Relaxed structures from a DFT study of randomly placed Cl atoms on C sites in WC (P-6m2); 11.8 per 100 lattice sites, or 24% of the C sites

They can include metastable forms, forms that only their symmetry keeps from distorting, and reference structures, such as a clean host or a free molecule. Many lattices were held, and may come from another functional. Learned potentials proposed many of the starting structures, and made any amorphous part.

A periodic cell (78 C, 24 Cl and 102 W atoms), relaxed in PBEsol with the lattice free:
204
Lattice="8.9883 0.1001 -8.8305 6.039 10.3472 5.8173 7.3761 -7.7041 8.8025" pbc="T T T"
W 9.016 0.119 -8.798
W 9.03 0.116 -5.9
W 10.38 2.612 -5.926
C 7.575 -0.697 -4.461
Cl 10.527 4.4 -4.482
C 11.919 -3.35 -4.402
C 10.451 -0.771 -4.406
C 8.99 1.794 -4.449
C 11.95 1.836 -4.428
W 13.42 -2.566 -3.011
W 10.489 -2.458 -2.957
W 6.065 0.119 -3.005
W 8.996 0.09 -2.982
W 11.877 0.144 -3.013
W 13.438 2.703 -2.986
W 7.481 2.54 -2.947
W 10.48 2.576 -2.938
W 8.947 5.188 -2.937
W 13.625 7.953 -2.922
W 3.073 -0.034 -2.83
W 12.099 5.235 -2.836
C 7.313 4.187 -1.563
C 10.526 4.376 -1.605
C 12.144 7.134 -1.595
C 13.625 9.647 -1.557
C 9.014 -3.309 -1.508
C 11.942 -3.331 -1.514
C 14.877 -3.341 -1.512
C 4.556 -0.815 -1.503
C 7.547 -0.758 -1.524
C 10.453 -0.767 -1.515
Cl 13.428 -0.761 -1.508
C 6.01 1.717 -1.519
C 8.958 1.738 -1.534
C 11.939 1.801 -1.517
C 14.932 1.857 -1.537
C 13.565 4.426 -1.516
C 15.061 7.037 -1.523
W 8.797 5.046 -0.474
W 2.903 -0.037 -0.159
W 10.357 2.644 -0.191
W 13.518 2.683 -0.195
W 12.12 5.509 -0.248
W 11.932 -4.991 -0.059
W 14.899 -5.019 -0.051
W 10.455 -2.48 -0.056
W 7.665 -2.382 -0.055
W 6.069 0.034 -0.111
W 8.97 0.082 -0.055
W 7.448 2.499 -0.088
W 4.566 2.597 -0.103
W 16.342 2.774 -0.115
W 15.078 5.362 -0.116
W 13.653 7.943 -0.096
W 10.981 8.161 -0.059
W 13.403 -2.554 -0.011
W 16.286 -2.409 -0.04
W 11.818 0.06 -0.037
W 14.983 0.204 -0.016
W 16.533 7.889 -0.049
Cl 10.523 4.561 1.239
C 16.407 -0.722 1.325
C 12.217 7.144 1.282
C 16.37 -5.908 1.409
C 13.449 -5.844 1.382
Cl 5.955 -3.446 1.425
C 8.982 -3.37 1.414
C 11.892 -3.327 1.382
C 14.886 -3.328 1.374
C 17.848 -3.322 1.358
C 7.499 -0.79 1.435
C 10.415 -0.798 1.414
C 13.381 -0.738 1.365
C 5.997 1.738 1.435
C 8.952 1.777 1.42
Cl 11.897 1.897 1.43
C 14.914 1.918 1.415
Cl 17.903 1.867 1.374
C 4.516 4.263 1.443
Cl 7.458 4.312 1.443
Cl 13.485 4.53 1.404
C 16.475 4.481 1.405
C 15.099 7.058 1.395
C 10.682 9.752 1.351
C 1.497 -0.846 1.499
Cl 4.443 -0.8 1.52
Cl 3.039 1.729 1.453
Cl 9.01 6.884 1.619
W 13.324 -2.485 2.716
W 16.377 -2.363 2.688
W 14.997 0.098 2.718
W 10.819 8.082 2.668
W 8.847 -5.06 2.82
W 14.921 -5.111 2.805
W 12.008 -4.98 2.807
W 9.004 0.082 2.827
W 13.683 7.961 2.754
W 13.518 -7.507 2.87
W 7.551 -2.598 2.88
W 10.415 -2.515 2.871
W 11.8 0.039 2.888
W 5.964 0.135 2.915
W 17.772 0.072 2.864
W 16.403 2.87 2.864
W 17.957 5.322 2.87
W 15.075 5.379 2.92
W 7.432 2.496 3.012
W 4.575 2.646 2.996
W 13.417 2.712 3.024
W 19.434 2.843 3.011
W 5.89 5.19 3.027
W 7.208 7.804 3.014
W 4.363 -2.619 3.079
W 2.889 -0.037 3.089
W 10.263 2.579 3.136
W 8.96 4.825 3.187
W 11.802 4.999 3.202
C 11.902 -3.358 4.311
Cl 14.854 -3.341 4.29
Cl 13.405 -0.768 4.328
C 16.395 -0.769 4.309
C 17.96 1.945 4.309
C 16.484 4.511 4.324
C 19.454 4.506 4.333
Cl 8.982 6.89 4.318
Cl 12.122 7.003 4.257
Cl 10.414 -5.897 4.374
C 13.439 -5.874 4.354
C 5.901 -3.467 4.399
C 8.902 -3.41 4.354
C 4.43 -0.848 4.447
Cl 7.474 -0.836 4.369
C 10.407 -0.794 4.356
Cl 19.371 -0.725 4.409
C 5.954 1.76 4.428
C 11.866 1.753 4.439
C 20.941 1.914 4.371
C 4.482 4.317 4.427
C 13.476 4.388 4.402
C 7.489 9.479 4.358
C 8.901 1.692 4.472
Cl 15.008 1.735 4.501
C 7.413 4.264 4.497
C 5.987 6.886 4.468
C 10.379 4.202 4.585
W 10.449 -2.486 5.734
W 8.763 -5.18 5.842
W 7.285 -2.63 5.84
W 5.94 0.125 5.85
W 17.912 0.338 5.836
W 19.511 2.797 5.787
W 16.707 2.921 5.78
W 14.96 5.283 5.779
W 10.387 7.885 5.805
W 5.888 -5.142 5.881
W 11.967 -5.072 5.876
W 13.209 -2.599 5.931
W 8.968 0.055 5.912
W 11.794 0.078 5.908
W 10.376 2.546 5.928
W 7.424 2.593 5.895
W 13.212 2.723 5.86
W 11.896 4.965 5.888
W 6.005 5.192 5.881
W 7.465 7.807 5.934
W 14.874 -0.296 6.018
W 8.941 5.107 5.981
Cl 15.047 1.862 7.23
C 18.129 2.002 7.181
C 16.521 4.542 7.218
C 10.361 -5.977 7.315
Cl 8.924 -3.371 7.308
C 11.805 -3.427 7.292
C 10.376 -0.854 7.298
C 13.197 -0.904 7.279
C 7.381 -0.826 7.284
C 11.871 1.759 7.345
C 7.47 4.331 7.321
C 13.439 4.389 7.299
C 8.983 6.913 7.334
C 7.351 -5.982 7.364
C 8.887 1.751 7.353
C 10.423 4.329 7.365
Cl 16.634 -0.503 7.655
W 16.799 2.845 8.567
W 13.203 -2.587 8.714
W 14.576 -0.344 8.745
W 8.883 -0.073 8.698
W 11.821 -0.055 8.724
W 10.42 2.708 8.683
W 13.351 2.786 8.699
W 8.779 -5.178 8.774
W 10.44 -2.509 8.83
W 8.975 5.205 8.811
W 11.928 5.127 8.854
Cl 15.131 1.76 9.982
C 10.359 -0.827 10.232
C 13.406 4.327 10.247
C 13.263 -0.859 10.318
Cl 11.936 1.77 10.274
C 10.436 4.351 10.268
W 10.45 -2.59 11.554
W 11.935 -0.021 11.755
W 13.445 2.699 11.845

A periodic cell (78 C, 24 Cl and 102 W atoms), relaxed in PBEsol with the lattice free:
204
Lattice="-5.9797 10.2903 -2.9513 -5.9377 -0.0006 11.7177 10.4875 7.7324 5.9074" pbc="T T T"
W -5.841 10.357 -2.847
C -4.416 9.44 -1.459
W -4.372 7.762 -0.063
W -1.504 7.712 -0.016
W -2.976 10.21 0.049
W -5.91 10.327 0.02
W -1.515 12.991 -0.033
W -1.379 2.502 0.205
W -2.961 5.261 0.157
C -1.473 9.412 1.442
Cl -0.016 11.96 1.404
C -1.433 4.284 1.505
C 1.484 4.283 1.508
C -2.949 6.902 1.5
C 0.003 6.865 1.492
C -7.376 9.488 1.475
C -4.458 9.455 1.464
Cl 1.514 9.468 1.507
C -2.993 12.032 1.464
C 0.072 1.728 1.55
Cl 1.413 14.512 1.649
W -2.963 10.205 2.847
W -2.931 5.05 2.89
W -1.398 7.733 2.867
W -4.449 7.858 2.937
W -8.837 10.325 2.942
W -5.913 10.328 2.926
W 4.44 12.934 2.914
W -1.511 13.011 2.885
W -1.453 2.562 2.974
W 1.445 2.631 3.018
W 0.007 5.15 2.957
W 2.96 5.088 3.009
W 1.411 7.671 3.114
W 4.562 7.682 3.141
W -0.083 10.226 3.079
W 1.62 12.599 3.08
W 3.322 15.525 3.059
W 3.046 10.329 3.183
C -5.987 12.018 4.347
C -1.587 14.639 4.334
C -2.904 1.699 4.388
C 0.009 1.731 4.42
C -4.379 4.251 4.413
C -1.437 4.268 4.388
C 1.466 4.309 4.414
C 4.442 4.346 4.385
Cl -2.959 6.845 4.394
C 0.001 6.837 4.435
C 2.978 6.841 4.45
C -5.929 6.892 4.43
C -1.48 9.342 4.407
C -4.471 9.438 4.38
C -7.376 9.501 4.428
Cl -2.982 11.978 4.388
C 0.018 11.952 4.418
Cl 6.03 12.062 4.438
Cl 1.468 14.648 4.426
C 5.961 6.87 4.482
C 1.506 9.39 4.479
C 4.529 9.426 4.523
Cl 7.533 9.419 4.55
C 3.122 11.971 4.492
C 4.608 14.601 4.477
C 3.114 17.249 4.455
W 1.441 2.621 5.803
W -6.003 5.191 5.808
W -2.974 10.01 5.826
W -0.013 10.188 5.827
W -5.924 10.311 5.838
W 1.598 12.592 5.817
W -4.692 12.968 5.789
W -1.294 13.102 5.771
W 3.227 15.666 5.834
W -4.295 2.5 5.854
W -1.448 2.567 5.86
W -2.825 5.067 5.862
W 0.011 5.141 5.853
W 2.942 5.16 5.86
W 5.731 5.301 5.899
W -4.542 7.733 5.915
W -1.392 7.704 5.912
W 1.509 7.694 5.89
W 4.475 7.732 5.927
W -7.405 7.752 5.885
W -8.848 10.319 5.871
W 3.026 10.261 5.94
W 4.428 12.818 5.934
W -0.229 15.618 5.882
W 7.46 7.635 6.089
W 5.918 10.229 6.085
Cl -3.056 11.947 7.157
Cl 1.552 14.63 7.246
C -2.899 1.719 7.342
Cl -4.468 4.286 7.311
C -1.436 4.26 7.312
C 1.444 4.302 7.282
C -2.945 6.827 7.323
C 0.039 6.84 7.302
C -5.981 6.876 7.303
C 2.974 6.853 7.336
C -7.405 9.436 7.307
C -4.496 9.417 7.308
C -1.463 9.372 7.297
C 1.491 9.396 7.307
C -10.34 9.452 7.337
C -6.007 12.008 7.268
C -1.561 14.655 7.262
C 5.984 6.925 7.376
C 4.479 9.44 7.401
C 7.543 9.414 7.44
Cl 0.04 11.999 7.447
C 3.039 12.005 7.397
C 6.027 12.008 7.408
Cl 4.555 14.596 7.44
W 2.931 5.069 8.7
W 0.001 5.157 8.748
W -4.558 7.747 8.693
W -1.412 7.717 8.691
W 1.442 7.732 8.71
W 4.581 7.706 8.707
W -8.896 10.208 8.712
W -5.972 10.282 8.72
W -1.742 13.017 8.73
W -3.176 15.199 8.682
W -1.477 2.574 8.775
W -2.851 5.08 8.775
W -5.964 5.255 8.794
W -7.433 7.732 8.766
W 0.024 10.069 8.777
W -2.971 10.191 8.779
W 6.125 10.331 8.817
W 2.892 10.351 8.763
W -4.621 12.88 8.752
W -4.402 2.506 8.871
W 7.564 7.739 8.889
W 4.593 12.757 8.936
W 1.87 12.987 8.947
W 0.181 15.628 8.852
W 3.049 15.588 9.01
C -4.524 9.417 10.142
C -3.048 12.014 10.08
C -4.44 4.29 10.239
C -1.456 4.281 10.221
C 1.405 4.289 10.181
C 0.025 6.846 10.152
C -8.893 6.883 10.248
C -6.003 6.869 10.205
Cl -3.012 6.864 10.25
C -7.474 9.402 10.19
C -1.46 9.413 10.194
C 1.501 9.456 10.238
Cl -8.95 11.986 10.23
C -6.023 12.002 10.164
Cl 0.039 12.097 10.24
C -4.595 14.541 10.172
C -5.89 1.715 10.306
C -2.928 1.716 10.274
Cl -7.426 4.236 10.297
Cl 3.01 6.893 10.308
C 6.1 6.952 10.313
Cl 4.483 9.486 10.266
Cl -1.317 14.667 10.332
C 3.071 12.009 10.368
C 1.635 14.675 10.37
C 0.231 17.203 10.351
W -6.044 10.212 11.507
W -3.017 10.388 11.493
W -4.403 12.801 11.497
W -1.428 2.609 11.629
W -1.261 7.737 11.581
W -4.724 7.761 11.61
W -4.511 2.633 11.68
W -2.963 4.944 11.725
W -0.033 5.17 11.672
W 1.285 7.845 11.701
W 0.121 10.276 11.711
W -3.102 15.127 11.702
W -5.851 5.189 11.803
W 2.952 10.348 11.821
W 1.663 12.945 11.827
W 4.87 7.774 11.889
W -1.606 12.8 11.895
W 0.217 15.536 11.858
C -1.492 4.295 13.168
Cl -2.973 6.88 13.191
C -0.053 6.864 13.172
Cl 3.049 6.874 13.158
C 1.519 9.445 13.205
Cl -1.557 9.477 13.184
C 4.66 9.478 13.211
C -2.981 11.937 13.244
C 0.054 12.045 13.203
C 3.072 12.045 13.23
C -1.41 14.618 13.227
C 1.607 14.642 13.224
W 3.173 10.208 14.545
W -0.051 5.188 14.571
W 1.274 7.737 14.585
W 0.08 10.286 14.62
W 1.583 12.995 14.564
W 4.861 7.861 14.702
W 0.116 15.452 14.699
Cl 3.128 6.887 16.055

A periodic cell (78 C, 24 Cl and 102 W atoms), relaxed in PBEsol with the lattice free:
204
Lattice="-7.4153 7.6845 5.8829 -10.5494 -7.7898 -3.016 1.4983 -7.6613 11.7543" pbc="T T T"
Cl -10.651 -6.001 -1.472
C -7.522 -5.98 -1.483
W -10.523 -8.009 -0.142
W -7.467 -2.688 -0.083
W -5.988 -5.171 0.019
W -8.825 -5.049 -0.025
W -12.071 -4.443 -0.035
W -4.516 -2.607 -0.017
Cl -10.541 -6.017 1.337
C -9.098 -8.648 1.417
C -7.462 -6.013 1.441
Cl -14.902 -3.416 1.439
Cl -7.353 -0.886 1.44
C -4.505 -0.925 1.381
C -1.552 -0.947 1.418
C -5.956 -3.477 1.452
C -3.042 -3.461 1.471
C -8.905 -3.446 1.504
C -10.319 -0.93 1.537
C -11.927 -3.433 1.726
W -9.185 -10.445 2.715
W -7.394 2.454 2.743
W -7.403 -7.705 2.828
W -3.107 -0.259 2.807
W -4.767 2.595 2.784
W -10.548 -7.779 2.946
W -8.861 -5.234 2.88
W -5.959 -5.176 2.901
W -7.339 -2.663 2.92
W -1.533 -2.69 2.861
W -4.484 -2.617 2.904
W -10.498 -2.539 2.926
W -15.301 -0.06 2.999
W -8.973 -0.082 2.978
W -5.84 0.032 3.01
W -11.677 0.099 3.011
W -11.936 -5.087 3.086
W -13.39 -2.736 3.091
Cl -8.923 -8.673 4.344
C -5.99 -8.616 4.338
C -10.416 -6.067 4.297
C -7.417 -6.067 4.312
C -12.032 -8.683 4.351
C -13.514 -6.054 4.409
C -4.492 -6.024 4.367
C -15.012 -3.52 4.446
C -5.913 -3.454 4.354
C -2.991 -3.464 4.371
C -16.533 -0.965 4.406
C -7.387 -0.857 4.394
C -4.454 -0.898 4.425
Cl -1.552 -0.908 4.445
Cl -13.443 -0.779 4.398
Cl -2.931 1.76 4.36
C -10.461 4.268 4.441
Cl -7.441 4.254 4.412
C -11.963 -3.428 4.466
Cl -8.962 -3.441 4.457
C -10.402 -0.827 4.479
C -11.882 1.735 4.496
Cl -8.896 1.71 4.491
C -5.934 1.722 4.471
W -6.038 -5.116 5.739
W -4.497 -7.854 5.764
W -10.482 -7.718 5.777
W -8.903 -5.437 5.759
W -15.086 -5.217 5.784
W -11.837 -5.133 5.754
W -2.951 -5.123 5.756
W -16.514 -2.69 5.833
W -4.451 -2.604 5.831
W -7.215 -2.461 5.834
W -9.122 -10.427 5.934
W -7.341 -7.726 5.875
W -13.528 -2.703 5.901
W -1.509 -2.691 5.903
W -10.672 -2.447 5.88
W -15.086 0 5.917
W -5.944 -0.003 5.89
W -9.027 5.119 5.92
W -8.915 -0.116 5.978
W -3.067 -0.032 6.029
W -11.831 0.056 5.974
W -10.495 2.581 5.98
W -6.009 -10.263 6.064
W -7.343 2.504 6.055
W -4.502 2.545 6.056
W -5.937 5.194 6.071
C -10.373 -6.089 7.119
C -10.604 -11.221 7.161
C -8.926 -8.641 7.235
Cl -4.49 -6.056 7.245
C -7.4 -6.036 7.244
C -12.005 -3.399 7.239
Cl -8.922 -3.364 7.211
C -9.154 -13.807 7.253
C -7.547 -11.191 7.336
C -3.019 -8.565 7.332
Cl -13.479 -6.073 7.338
C -1.546 -6.001 7.284
C -15.05 -3.552 7.266
C -2.999 -3.468 7.28
C -0.027 -3.473 7.3
C -5.93 -3.415 7.289
C -13.44 -0.853 7.258
C -4.511 -0.902 7.335
Cl -12.029 -8.615 7.4
C -5.942 -8.606 7.352
C -7.414 -0.866 7.365
C -10.434 -0.843 7.39
C -11.916 1.693 7.381
C -8.935 1.658 7.378
C -5.951 1.653 7.407
C -7.446 4.234 7.377
W -11.598 -5.055 8.44
W -10.602 -12.843 8.515
W -12.187 -10.616 8.566
W -10.129 -7.634 8.638
W -8.932 -5.229 8.589
W -13.472 -2.522 8.601
W -9.012 -10.291 8.747
W -7.417 -7.825 8.706
W -15.303 -5.317 8.659
W -0.082 -5.169 8.741
W -5.974 -5.03 8.729
W -1.521 -2.651 8.697
W -4.499 -2.595 8.737
W -3.068 -0.083 8.704
W -7.532 -12.77 8.794
W -6.002 -10.302 8.836
W -13.925 -7.979 8.778
W -4.495 -7.805 8.829
W -1.566 -7.696 8.751
W -2.969 -5.125 8.768
W -10.452 -2.486 8.838
W -7.396 -2.532 8.847
W -11.931 -0.044 8.806
W -8.94 -0.016 8.823
W -5.989 -0.034 8.802
W -10.431 2.512 8.812
W -7.47 2.512 8.825
C -10.589 -11.144 9.9
C -3.068 -3.466 10.124
C -7.503 -11.105 10.245
C -8.881 -8.576 10.235
C -5.96 -8.601 10.242
C -2.993 -8.579 10.237
Cl -13.427 -6.021 10.193
Cl -7.481 -5.983 10.247
C -4.519 -5.991 10.152
C -1.552 -6.006 10.195
Cl -14.944 -3.505 10.212
C -6.002 -3.431 10.219
C -4.557 -0.912 10.186
C -8.946 1.666 10.247
C -6.037 1.658 10.227
C -7.486 4.203 10.249
C -4.484 -11.127 10.305
Cl -10.452 -5.863 10.324
Cl -12.017 -3.472 10.286
C -8.947 -3.392 10.27
C -10.421 -0.881 10.269
C -7.495 -0.864 10.255
Cl -11.687 -8.299 10.391
W -12.302 -10.413 11.104
W -13.901 -8.072 11.52
W -1.543 -7.772 11.626
W -4.387 -7.674 11.621
W -3.116 -5.148 11.552
W -4.597 -2.622 11.617
W -7.47 -7.766 11.738
W -15.303 -5.309 11.733
W -5.92 -5.138 11.734
W -7.499 -2.569 11.713
W -8.977 -0.015 11.728
W -6.092 -0.035 11.699
W -7.496 2.513 11.716
W -8.853 -10.223 11.774
W -10.38 -2.537 11.834
W -10.061 -7.566 11.93
W -8.926 -5.02 11.95
W -11.671 -5.045 12.111
C -3.208 -3.531 12.989
Cl -13.492 -6.088 13.057
C -4.469 -6.034 13.077
C -6.061 -3.451 13.109
C -4.761 -0.946 13.116
C -15.081 -8.646 13.199
Cl -11.865 -8.533 13.204
C -7.433 -5.994 13.238
Cl -1.484 -5.965 13.211
C -7.537 -0.863 13.175
C -6.076 1.654 13.2
C -8.958 -3.351 13.268
C -10.327 -5.919 13.424
C -11.891 -3.392 13.366
W -4.586 -2.605 14.415
W -7.551 -2.519 14.613
W -6.087 -0.033 14.646
W -8.948 -5.033 14.732
W -10.435 -2.561 14.726
W -11.838 -5.113 14.839
C -7.511 -0.884 16.114
W -6.01 -0.103 17.55
